Relaxed structures: VFe6Ga

In VFe6Ga, one Ga atom in 4 was replaced by Al, Zn or Cd. All runs used one cell of 32 atoms, in which the atoms and the lattice relaxed.

VFe6Ga (P4/mmm), spin-polarized, relaxed in r2SCAN (doubtful):
{"group": "P4/mmm", "cell": {"a": 4.062, "c": 5.88}, "sites": [["Fe", "1c", 0.5, 0.5, 0], ["Fe", "1d", 0.5, 0.5, 0.5], ["Fe", "4i", 0, 0.5, 0.2449], ["Ga", "1b", 0, 0, 0.5], ["V", "1a", 0, 0, 0]]}

VFe6Ga (P4/mmm), spin-polarized, relaxed in PBEsol (doubtful):
{"group": "P4/mmm", "cell": {"a": 3.963, "c": 5.679}, "sites": [["Fe", "1c", 0.5, 0.5, 0], ["Fe", "1d", 0.5, 0.5, 0.5], ["Fe", "4i", 0, 0.5, 0.2435], ["Ga", "1b", 0, 0, 0.5], ["V", "1a", 0, 0, 0]]}

VFe6Ga (P4/mmm), spin-polarized, relaxed in r2SCAN+rVV10 (doubtful):
{"group": "P4/mmm", "cell": {"a": 4.043, "c": 5.867}, "sites": [["Fe", "1c", 0.5, 0.5, 0], ["Fe", "1d", 0.5, 0.5, 0.5], ["Fe", "4i", 0, 0.5, 0.2449], ["Ga", "1b", 0, 0, 0.5], ["V", "1a", 0, 0, 0]]}

Al substituting for Ga in VFe6Ga (P4/mmm), 1 in 4, spin-polarized, relaxed in r2SCAN (doubtful):
{"group": "I4/mmm", "cell": {"a": 8.104, "c": 11.805}, "sites": [["Al", "2a", 0, 0, 0], ["Fe", "8f", 0.25, 0.25, 0.25], ["Fe", "8h", 0.249, 0.249, 0], ["Fe", "16n", 0, 0.2499, 0.3725], ["Fe", "16n", 0, 0.2502, 0.1278], ["Ga", "2b", 0, 0, 0.5], ["Ga", "4c", 0, 0.5, 0], ["V", "4d", 0, 0.5, 0.25], ["V", "4e", 0, 0, 0.2505]]}

Al substituting for Ga in VFe6Ga (P4/mmm), 1 in 4, spin-polarized, relaxed in PBEsol (doubtful):
{"group": "I4/mmm", "cell": {"a": 7.915, "c": 11.363}, "sites": [["Al", "2a", 0, 0, 0], ["Fe", "8f", 0.25, 0.25, 0.25], ["Fe", "8h", 0.2494, 0.2494, 0], ["Fe", "16n", 0, 0.2495, 0.1281], ["Fe", "16n", 0, 0.2503, 0.3719], ["Ga", "2b", 0, 0, 0.5], ["Ga", "4c", 0, 0.5, 0], ["V", "4d", 0, 0.5, 0.25], ["V", "4e", 0, 0, 0.2503]]}

Al substituting for Ga in VFe6Ga (P4/mmm), 1 in 4, spin-polarized, relaxed in r2SCAN+rVV10 (doubtful):
{"group": "I4/mmm", "cell": {"a": 8.066, "c": 11.78}, "sites": [["Al", "2a", 0, 0, 0], ["Fe", "8f", 0.25, 0.25, 0.25], ["Fe", "8h", 0.2491, 0.2491, 0], ["Fe", "16n", 0, 0.2499, 0.3725], ["Fe", "16n", 0, 0.2502, 0.1278], ["Ga", "2b", 0, 0, 0.5], ["Ga", "4c", 0, 0.5, 0], ["V", "4d", 0, 0.5, 0.25], ["V", "4e", 0, 0, 0.2505]]}

Zn substituting for Ga in VFe6Ga (P4/mmm), 1 in 4, spin-polarized, relaxed in r2SCAN (doubtful):
{"group": "I4/mmm", "cell": {"a": 8.128, "c": 11.753}, "sites": [["Fe", "8f", 0.25, 0.25, 0.25], ["Fe", "8h", 0.2496, 0.2496, 0.5], ["Fe", "16n", 0, 0.249, 0.127], ["Fe", "16n", 0, 0.2504, 0.3724], ["Ga", "2b", 0, 0, 0.5], ["Ga", "4c", 0, 0.5, 0], ["V", "4d", 0, 0.5, 0.25], ["V", "4e", 0, 0, 0.2501], ["Zn", "2a", 0, 0, 0]]}

Zn substituting for Ga in VFe6Ga (P4/mmm), 1 in 4, spin-polarized, relaxed in PBEsol (doubtful):
{"group": "I4/mmm", "cell": {"a": 7.846, "c": 11.705}, "sites": [["Fe", "8f", 0.25, 0.25, 0.25], ["Fe", "8h", 0.2497, 0.2497, 0], ["Fe", "16n", 0, 0.2496, 0.1286], ["Fe", "16n", 0, 0.2498, 0.3712], ["Ga", "2b", 0, 0, 0.5], ["Ga", "4c", 0, 0.5, 0], ["V", "4d", 0, 0.5, 0.25], ["V", "4e", 0, 0, 0.2498], ["Zn", "2a", 0, 0, 0]]}

Zn substituting for Ga in VFe6Ga (P4/mmm), 1 in 4, spin-polarized, relaxed in r2SCAN+rVV10 (doubtful):
{"group": "I4/mmm", "cell": {"a": 8.092, "c": 11.721}, "sites": [["Fe", "8f", 0.25, 0.25, 0.25], ["Fe", "8h", 0.2496, 0.2496, 0.5], ["Fe", "16n", 0, 0.249, 0.1269], ["Fe", "16n", 0, 0.2503, 0.3724], ["Ga", "2b", 0, 0, 0.5], ["Ga", "4c", 0, 0.5, 0], ["V", "4d", 0, 0.5, 0.25], ["V", "4e", 0, 0, 0.25], ["Zn", "2a", 0, 0, 0]]}

Cd substituting for Ga in VFe6Ga (P4/mmm), 1 in 4, spin-polarized, relaxed in r2SCAN (doubtful):
{"group": "I4/mmm", "cell": {"a": 8.17, "c": 11.834}, "sites": [["Cd", "2a", 0, 0, 0], ["Fe", "8f", 0.25, 0.25, 0.25], ["Fe", "8h", 0.2482, 0.2482, 0.5], ["Fe", "16n", 0, 0.2495, 0.373], ["Fe", "16n", 0, 0.2546, 0.1307], ["Ga", "2b", 0, 0, 0.5], ["Ga", "4c", 0, 0.5, 0], ["V", "4d", 0, 0.5, 0.25], ["V", "4e", 0, 0, 0.2522]]}

Cd substituting for Ga in VFe6Ga (P4/mmm), 1 in 4, spin-polarized, relaxed in PBEsol (doubtful):
{"group": "I4/mmm", "cell": {"a": 7.845, "c": 11.965}, "sites": [["Cd", "2a", 0, 0, 0], ["Fe", "8f", 0.25, 0.25, 0.25], ["Fe", "8h", 0.2484, 0.2484, 0.5], ["Fe", "16n", 0, 0.2489, 0.3713], ["Fe", "16n", 0, 0.2557, 0.1325], ["Ga", "2b", 0, 0, 0.5], ["Ga", "4c", 0, 0.5, 0], ["V", "4d", 0, 0.5, 0.25], ["V", "4e", 0, 0, 0.2511]]}

Cd substituting for Ga in VFe6Ga (P4/mmm), 1 in 4, spin-polarized, relaxed in r2SCAN+rVV10 (doubtful):
{"group": "I4/mmm", "cell": {"a": 8.132, "c": 11.804}, "sites": [["Cd", "2a", 0, 0, 0], ["Fe", "8f", 0.25, 0.25, 0.25], ["Fe", "8h", 0.2483, 0.2483, 0.5], ["Fe", "16n", 0, 0.2495, 0.373], ["Fe", "16n", 0, 0.2546, 0.1306], ["Ga", "2b", 0, 0, 0.5], ["Ga", "4c", 0, 0.5, 0], ["V", "4d", 0, 0.5, 0.25], ["V", "4e", 0, 0, 0.2519]]}
